Relaxed structures from a DFT study of CHCCCHCHC adsorbed on Ir(211) precovered with 5.5 O per nm²

They can include metastable forms and reference structures, such as a clean host or a free molecule. Learned potentials proposed many of the starting structures, and made any amorphous part.

A slab (C6H3Ir72O6), relaxed in rev-vdW-DF2 with the first 36 atoms held:
87
Lattice="10.5678 0 0 -2.1136 10.3543 0 0 0 25" pbc="T T F"
Ir 9.511 0.863 6
Ir 7.397 2.589 6
Ir 5.284 4.314 6
Ir 3.17 6.04 6
Ir 1.057 7.766 6
Ir -1.057 9.492 6
Ir 3.523 0 6.788
Ir 1.409 1.726 6.788
Ir -0.705 3.451 6.788
Ir 7.75 5.177 6.788
Ir 5.636 6.903 6.788
Ir 3.523 8.629 6.788
Ir 5.988 0.863 7.575
Ir 3.875 2.589 7.575
Ir 1.761 4.314 7.575
Ir -0.352 6.04 7.575
Ir 8.102 7.766 7.575
Ir 5.988 9.492 7.575
Ir 0 0 8.363
Ir 8.454 1.726 8.363
Ir 6.341 3.451 8.363
Ir 4.227 5.177 8.363
Ir 2.114 6.903 8.363
Ir 0 8.629 8.363
Ir 2.466 0.863 9.151
Ir 0.352 2.589 9.151
Ir 8.806 4.314 9.151
Ir 6.693 6.04 9.151
Ir 4.579 7.766 9.151
Ir 2.466 9.492 9.151
Ir 7.045 0 9.938
Ir 4.932 1.726 9.938
Ir 2.818 3.451 9.938
Ir 0.705 5.177 9.938
Ir -1.409 6.903 9.938
Ir 7.045 8.629 9.938
Ir 9.497 0.854 10.71
Ir 7.389 2.572 10.722
Ir 5.282 4.302 10.693
Ir 3.165 6.026 10.684
Ir 1.039 7.761 10.703
Ir -1.058 9.479 10.705
Ir 3.523 0.003 11.441
Ir 9.845 3.452 11.446
Ir 1.392 1.716 11.494
Ir 7.706 5.17 11.545
Ir 5.628 6.889 11.483
Ir 3.503 8.616 11.494
Ir 6.003 0.862 12.309
Ir 3.882 2.582 12.271
Ir 1.749 4.319 12.285
Ir -0.366 6.044 12.257
Ir 8.125 7.782 12.284
Ir 5.979 9.489 12.278
Ir 2.086 6.917 13.015
Ir 6.3 3.458 13.083
Ir 4.21 5.175 13.081
Ir -2.106 10.345 13.068
Ir 8.453 1.709 13.185
Ir -0.029 8.597 13.177
Ir 2.437 0.85 13.818
Ir 8.799 4.282 13.798
Ir 2.463 9.493 13.801
Ir 0.412 2.619 13.857
Ir 4.5 7.746 13.881
Ir 6.628 6.042 14.011
Ir 2.784 3.438 14.638
Ir 7.084 8.728 14.608
Ir 4.955 1.74 14.675
Ir 0.89 5.265 14.683
Ir -1.39 6.823 14.652
Ir 4.902 10.326 14.693
O 9.236 2.592 14.896
O 0.727 9.509 14.886
C 3.886 5.813 14.993
C 5.151 6.193 15.475
C 2.701 5.305 15.643
C 7.52 7.019 15.655
O 6.113 1.028 16.049
O 4.004 2.796 16.001
O -0.029 6.374 15.969
O 6.231 9.764 15.998
H 2.683 5.311 16.744
C 5.577 6.465 16.825
C 6.873 6.865 16.931
H 4.89 6.382 17.67
H 7.373 7.157 17.857

A slab (C6H3Ir72O6), relaxed in rev-vdW-DF2 with the first 36 atoms held:
87
Lattice="10.5678 0 0 -2.1136 10.3543 0 0 0 25" pbc="T T F"
Ir 9.511 0.863 6
Ir 7.397 2.589 6
Ir 5.284 4.314 6
Ir 3.17 6.04 6
Ir 1.057 7.766 6
Ir -1.057 9.492 6
Ir 3.523 0 6.788
Ir 1.409 1.726 6.788
Ir -0.705 3.451 6.788
Ir 7.75 5.177 6.788
Ir 5.636 6.903 6.788
Ir 3.523 8.629 6.788
Ir 5.988 0.863 7.575
Ir 3.875 2.589 7.575
Ir 1.761 4.314 7.575
Ir -0.352 6.04 7.575
Ir 8.102 7.766 7.575
Ir 5.988 9.492 7.575
Ir 0 0 8.363
Ir 8.454 1.726 8.363
Ir 6.341 3.451 8.363
Ir 4.227 5.177 8.363
Ir 2.114 6.903 8.363
Ir 0 8.629 8.363
Ir 2.466 0.863 9.151
Ir 0.352 2.589 9.151
Ir 8.806 4.314 9.151
Ir 6.693 6.04 9.151
Ir 4.579 7.766 9.151
Ir 2.466 9.492 9.151
Ir 7.045 0 9.938
Ir 4.932 1.726 9.938
Ir 2.818 3.451 9.938
Ir 0.705 5.177 9.938
Ir -1.409 6.903 9.938
Ir 7.045 8.629 9.938
Ir 9.5 0.847 10.708
Ir 7.38 2.576 10.708
Ir 5.281 4.304 10.705
Ir 3.158 6.024 10.706
Ir 1.049 7.757 10.701
Ir -1.067 9.482 10.697
Ir 3.497 0.005 11.489
Ir 1.389 1.729 11.489
Ir 9.84 3.431 11.506
Ir 7.726 5.171 11.541
Ir 5.643 6.897 11.472
Ir 3.512 8.628 11.473
Ir -0.358 6.063 12.246
Ir 5.992 0.876 12.302
Ir 3.906 2.595 12.265
Ir 1.754 4.321 12.283
Ir 8.12 7.782 12.286
Ir 5.971 9.477 12.277
Ir 8.439 1.706 13.082
Ir 6.353 3.465 13.1
Ir 4.196 5.169 13.083
Ir 2.071 6.945 13.056
Ir 0.001 8.654 13.089
Ir -2.102 10.346 13.08
Ir 2.464 0.818 13.826
Ir 8.774 4.276 13.846
Ir 2.459 9.514 13.772
Ir 0.317 2.554 13.886
Ir 4.502 7.749 13.872
Ir 6.652 6.041 13.986
Ir -1.343 6.924 14.649
Ir 7.079 8.763 14.592
Ir 7.074 0.013 14.684
Ir 4.981 1.703 14.67
Ir 2.828 3.485 14.675
Ir 0.882 5.295 14.702
C 3.896 5.828 14.989
O 1.627 1.879 15.332
O -0.585 3.732 15.32
C 5.172 6.189 15.459
C 2.699 5.35 15.645
C 7.536 7.05 15.613
O 0.008 6.54 15.943
O 6.166 1.038 16.049
O 4.199 2.887 15.951
O 6.214 9.73 16.027
H 2.659 5.397 16.744
C 5.618 6.45 16.805
C 6.911 6.865 16.898
H 4.947 6.344 17.661
H 7.418 7.15 17.821

A slab (C6H3Ir72O6), relaxed in rev-vdW-DF2 with the first 36 atoms held:
87
Lattice="10.5678 0 0 -2.1136 10.3543 0 0 0 25" pbc="T T F"
Ir 9.511 0.863 6
Ir 7.397 2.589 6
Ir 5.284 4.314 6
Ir 3.17 6.04 6
Ir 1.057 7.766 6
Ir -1.057 9.492 6
Ir 3.523 0 6.788
Ir 1.409 1.726 6.788
Ir -0.705 3.451 6.788
Ir 7.75 5.177 6.788
Ir 5.636 6.903 6.788
Ir 3.523 8.629 6.788
Ir 5.988 0.863 7.575
Ir 3.875 2.589 7.575
Ir 1.761 4.314 7.575
Ir -0.352 6.04 7.575
Ir 8.102 7.766 7.575
Ir 5.988 9.492 7.575
Ir 0 0 8.363
Ir 8.454 1.726 8.363
Ir 6.341 3.451 8.363
Ir 4.227 5.177 8.363
Ir 2.114 6.903 8.363
Ir 0 8.629 8.363
Ir 2.466 0.863 9.151
Ir 0.352 2.589 9.151
Ir 8.806 4.314 9.151
Ir 6.693 6.04 9.151
Ir 4.579 7.766 9.151
Ir 2.466 9.492 9.151
Ir 7.045 0 9.938
Ir 4.932 1.726 9.938
Ir 2.818 3.451 9.938
Ir 0.705 5.177 9.938
Ir -1.409 6.903 9.938
Ir 7.045 8.629 9.938
Ir 9.499 0.842 10.731
Ir 7.394 2.57 10.726
Ir 5.274 4.299 10.704
Ir 3.161 6.035 10.686
Ir 1.034 7.758 10.715
Ir -1.063 9.477 10.738
Ir 1.407 10.352 11.434
Ir 1.406 1.7 11.472
Ir 9.847 3.441 11.469
Ir 7.719 5.182 11.477
Ir 5.622 6.883 11.472
Ir 3.517 8.613 11.492
Ir 5.984 0.865 12.277
Ir 3.865 2.585 12.295
Ir 1.76 4.329 12.258
Ir -0.343 6.078 12.288
Ir 8.117 7.776 12.263
Ir 5.99 9.481 12.291
Ir 6.35 3.435 13.082
Ir 4.197 5.163 13.06
Ir 2.123 6.906 13.063
Ir 8.454 1.722 13.207
Ir -0.059 8.622 13.2
Ir 10.519 0.021 13.32
Ir 2.49 0.862 13.804
Ir 0.443 2.627 13.814
Ir 8.771 4.326 13.793
Ir 6.601 5.944 13.833
Ir 4.518 7.748 13.839
Ir 2.44 9.442 13.793
Ir 0.783 5.19 14.605
Ir 4.858 10.319 14.645
Ir 4.985 1.762 14.669
Ir 2.897 3.49 14.67
Ir 9.13 6.799 14.687
Ir 6.978 8.567 14.657
O 0.722 9.52 14.902
C 9.523 0.89 14.991
O 5.707 6.988 15.323
C 9.984 2.153 15.436
C -1.002 5.026 15.54
C 6.62 10.275 15.708
O 6.119 0.996 16.048
O 4.113 2.864 16.018
O 2.046 4.677 15.969
O 8.351 7.963 15.969
C 9.619 2.841 16.632
C 9.449 4.207 16.712
H 6.594 10.285 16.806
H 9.406 2.233 17.517
H 9.183 4.674 17.665

A slab (C6H3Ir72O6), relaxed in rev-vdW-DF2 with the first 36 atoms held:
87
Lattice="10.5678 0 0 -2.1136 10.3543 0 0 0 25" pbc="T T F"
Ir 9.511 0.863 6
Ir 7.397 2.589 6
Ir 5.284 4.314 6
Ir 3.17 6.04 6
Ir 1.057 7.766 6
Ir -1.057 9.492 6
Ir 3.523 0 6.788
Ir 1.409 1.726 6.788
Ir -0.705 3.451 6.788
Ir 7.75 5.177 6.788
Ir 5.636 6.903 6.788
Ir 3.523 8.629 6.788
Ir 5.988 0.863 7.575
Ir 3.875 2.589 7.575
Ir 1.761 4.314 7.575
Ir -0.352 6.04 7.575
Ir 8.102 7.766 7.575
Ir 5.988 9.492 7.575
Ir 0 0 8.363
Ir 8.454 1.726 8.363
Ir 6.341 3.451 8.363
Ir 4.227 5.177 8.363
Ir 2.114 6.903 8.363
Ir 0 8.629 8.363
Ir 2.466 0.863 9.151
Ir 0.352 2.589 9.151
Ir 8.806 4.314 9.151
Ir 6.693 6.04 9.151
Ir 4.579 7.766 9.151
Ir 2.466 9.492 9.151
Ir 7.045 0 9.938
Ir 4.932 1.726 9.938
Ir 2.818 3.451 9.938
Ir 0.705 5.177 9.938
Ir -1.409 6.903 9.938
Ir 7.045 8.629 9.938
Ir 9.498 0.849 10.701
Ir 7.381 2.583 10.71
Ir 5.284 4.302 10.7
Ir 3.158 6.024 10.694
Ir 1.039 7.758 10.714
Ir -1.063 9.479 10.711
Ir 3.519 0.004 11.439
Ir 1.39 1.719 11.493
Ir 9.832 3.44 11.479
Ir 7.722 5.171 11.546
Ir 5.633 6.882 11.479
Ir 3.508 8.629 11.488
Ir -0.361 6.053 12.247
Ir 5.99 0.861 12.304
Ir 3.888 2.585 12.273
Ir 1.75 4.318 12.28
Ir 8.128 7.783 12.29
Ir 5.974 9.48 12.274
Ir 2.083 6.916 13.049
Ir 10.559 0.027 13.079
Ir 8.444 1.707 13.078
Ir 6.345 3.453 13.102
Ir 4.202 5.178 13.075
Ir -0.022 8.607 13.179
Ir 2.426 0.863 13.808
Ir 2.473 9.501 13.803
Ir 0.386 2.592 13.852
Ir 8.774 4.251 13.855
Ir 4.516 7.766 13.872
Ir 6.624 6.042 14.005
Ir 2.849 3.43 14.637
Ir 7.073 8.752 14.595
Ir 7.077 0.028 14.685
Ir 4.955 1.759 14.676
Ir 0.875 5.209 14.673
Ir 9.162 6.861 14.662
O 0.738 9.528 14.883
C 3.869 5.801 14.987
O -0.574 3.619 15.318
C 5.124 6.224 15.459
C 2.689 5.292 15.634
C 7.497 7.038 15.644
O 0 6.468 15.898
O 6.175 1.089 16.024
O 3.988 2.735 16.048
O 6.243 9.783 16.014
H 2.651 5.321 16.734
C 5.547 6.507 16.81
C 6.845 6.898 16.92
H 4.855 6.433 17.652
H 7.34 7.196 17.846

A slab (C6H3Ir72O6), relaxed in rev-vdW-DF2 with the first 36 atoms held:
87
Lattice="10.5678 0 0 -2.1136 10.3543 0 0 0 25" pbc="T T F"
Ir 9.511 0.863 6
Ir 7.397 2.589 6
Ir 5.284 4.314 6
Ir 3.17 6.04 6
Ir 1.057 7.766 6
Ir -1.057 9.492 6
Ir 3.523 0 6.788
Ir 1.409 1.726 6.788
Ir -0.705 3.451 6.788
Ir 7.75 5.177 6.788
Ir 5.636 6.903 6.788
Ir 3.523 8.629 6.788
Ir 5.988 0.863 7.575
Ir 3.875 2.589 7.575
Ir 1.761 4.314 7.575
Ir -0.352 6.04 7.575
Ir 8.102 7.766 7.575
Ir 5.988 9.492 7.575
Ir 0 0 8.363
Ir 8.454 1.726 8.363
Ir 6.341 3.451 8.363
Ir 4.227 5.177 8.363
Ir 2.114 6.903 8.363
Ir 0 8.629 8.363
Ir 2.466 0.863 9.151
Ir 0.352 2.589 9.151
Ir 8.806 4.314 9.151
Ir 6.693 6.04 9.151
Ir 4.579 7.766 9.151
Ir 2.466 9.492 9.151
Ir 7.045 0 9.938
Ir 4.932 1.726 9.938
Ir 2.818 3.451 9.938
Ir 0.705 5.177 9.938
Ir -1.409 6.903 9.938
Ir 7.045 8.629 9.938
Ir 9.499 0.842 10.731
Ir 7.394 2.57 10.726
Ir 5.274 4.299 10.703
Ir 3.161 6.035 10.686
Ir 1.034 7.758 10.714
Ir -1.064 9.477 10.738
Ir 1.407 10.352 11.434
Ir 1.405 1.7 11.472
Ir 9.847 3.441 11.469
Ir 7.719 5.182 11.477
Ir 5.622 6.883 11.472
Ir 3.516 8.613 11.492
Ir 5.984 0.865 12.277
Ir 3.863 2.585 12.295
Ir 1.759 4.329 12.258
Ir -0.343 6.077 12.288
Ir 8.116 7.776 12.264
Ir 5.989 9.481 12.291
Ir 6.349 3.435 13.082
Ir 4.196 5.163 13.059
Ir 2.122 6.906 13.062
Ir 8.454 1.721 13.207
Ir -0.059 8.622 13.2
Ir 10.519 0.02 13.321
Ir 2.49 0.861 13.804
Ir 0.443 2.626 13.815
Ir 8.769 4.326 13.792
Ir 6.6 5.944 13.833
Ir 4.517 7.748 13.839
Ir 2.439 9.442 13.793
Ir 0.779 5.19 14.607
Ir 4.856 10.319 14.644
Ir 4.984 1.766 14.668
Ir 2.899 3.49 14.67
Ir 9.128 6.799 14.686
Ir 6.978 8.568 14.658
O 0.721 9.52 14.902
C 9.522 0.888 14.992
O 5.707 6.987 15.323
C 9.982 2.152 15.435
C -1.006 5.026 15.539
C 6.617 10.275 15.708
O 6.122 1.001 16.046
O 4.115 2.867 16.02
O 2.05 4.685 15.963
O 8.349 7.961 15.97
C 9.611 2.84 16.63
C 9.439 4.205 16.71
H 6.588 10.285 16.806
H 9.393 2.23 17.513
H 9.163 4.67 17.662

A slab (Ir72O6), relaxed in rev-vdW-DF2 with the first 36 atoms held:
78
Lattice="10.5678 0 0 -2.1136 10.3543 0 0 0 25" pbc="T T F"
Ir 9.511 0.863 6
Ir 7.397 2.589 6
Ir 5.284 4.314 6
Ir 3.17 6.04 6
Ir 1.057 7.766 6
Ir -1.057 9.492 6
Ir 3.523 0 6.788
Ir 1.409 1.726 6.788
Ir -0.705 3.451 6.788
Ir 7.75 5.177 6.788
Ir 5.636 6.903 6.788
Ir 3.523 8.629 6.788
Ir 5.988 0.863 7.575
Ir 3.875 2.589 7.575
Ir 1.761 4.314 7.575
Ir -0.352 6.04 7.575
Ir 8.102 7.766 7.575
Ir 5.988 9.492 7.575
Ir 0 0 8.363
Ir 8.454 1.726 8.363
Ir 6.341 3.451 8.363
Ir 4.227 5.177 8.363
Ir 2.114 6.903 8.363
Ir 0 8.629 8.363
Ir 2.466 0.863 9.151
Ir 0.352 2.589 9.151
Ir 8.806 4.314 9.151
Ir 6.693 6.04 9.151
Ir 4.579 7.766 9.151
Ir 2.466 9.492 9.151
Ir 7.045 0 9.938
Ir 4.932 1.726 9.938
Ir 2.818 3.451 9.938
Ir 0.705 5.177 9.938
Ir -1.409 6.903 9.938
Ir 7.045 8.629 9.938
Ir 9.499 0.842 10.709
Ir 7.383 2.571 10.706
Ir 5.27 4.306 10.723
Ir 3.156 6.025 10.716
Ir 1.051 7.754 10.718
Ir -1.076 9.471 10.7
Ir 3.514 8.627 11.449
Ir 1.387 1.715 11.492
Ir 9.856 3.424 11.499
Ir 7.748 5.144 11.489
Ir 5.635 6.896 11.453
Ir 1.377 10.349 11.483
Ir -0.343 6.061 12.245
Ir 5.986 0.865 12.291
Ir 3.905 2.593 12.278
Ir 1.779 4.335 12.279
Ir 8.119 7.776 12.292
Ir 5.979 9.501 12.276
Ir 8.443 1.695 13.08
Ir 6.351 3.476 13.106
Ir 4.222 5.193 13.131
Ir 0.015 8.658 13.105
Ir 8.452 10.341 13.073
Ir 2.123 6.893 13.161
Ir 2.464 0.809 13.842
Ir 8.764 4.272 13.837
Ir 6.741 6.062 13.777
Ir 4.536 7.742 13.757
Ir 2.442 9.471 13.76
Ir 0.307 2.542 13.892
Ir 5.038 1.696 14.649
Ir 2.808 3.504 14.578
Ir 0.792 5.17 14.607
Ir 9.062 6.994 14.624
Ir 7.016 8.555 14.576
Ir 7.017 0.003 14.655
O 1.616 1.843 15.328
O -0.616 3.687 15.339
O 4.194 3.029 15.794
O -0.12 6.462 15.754
O 6.254 9.597 15.926
O 6.121 0.964 16.077
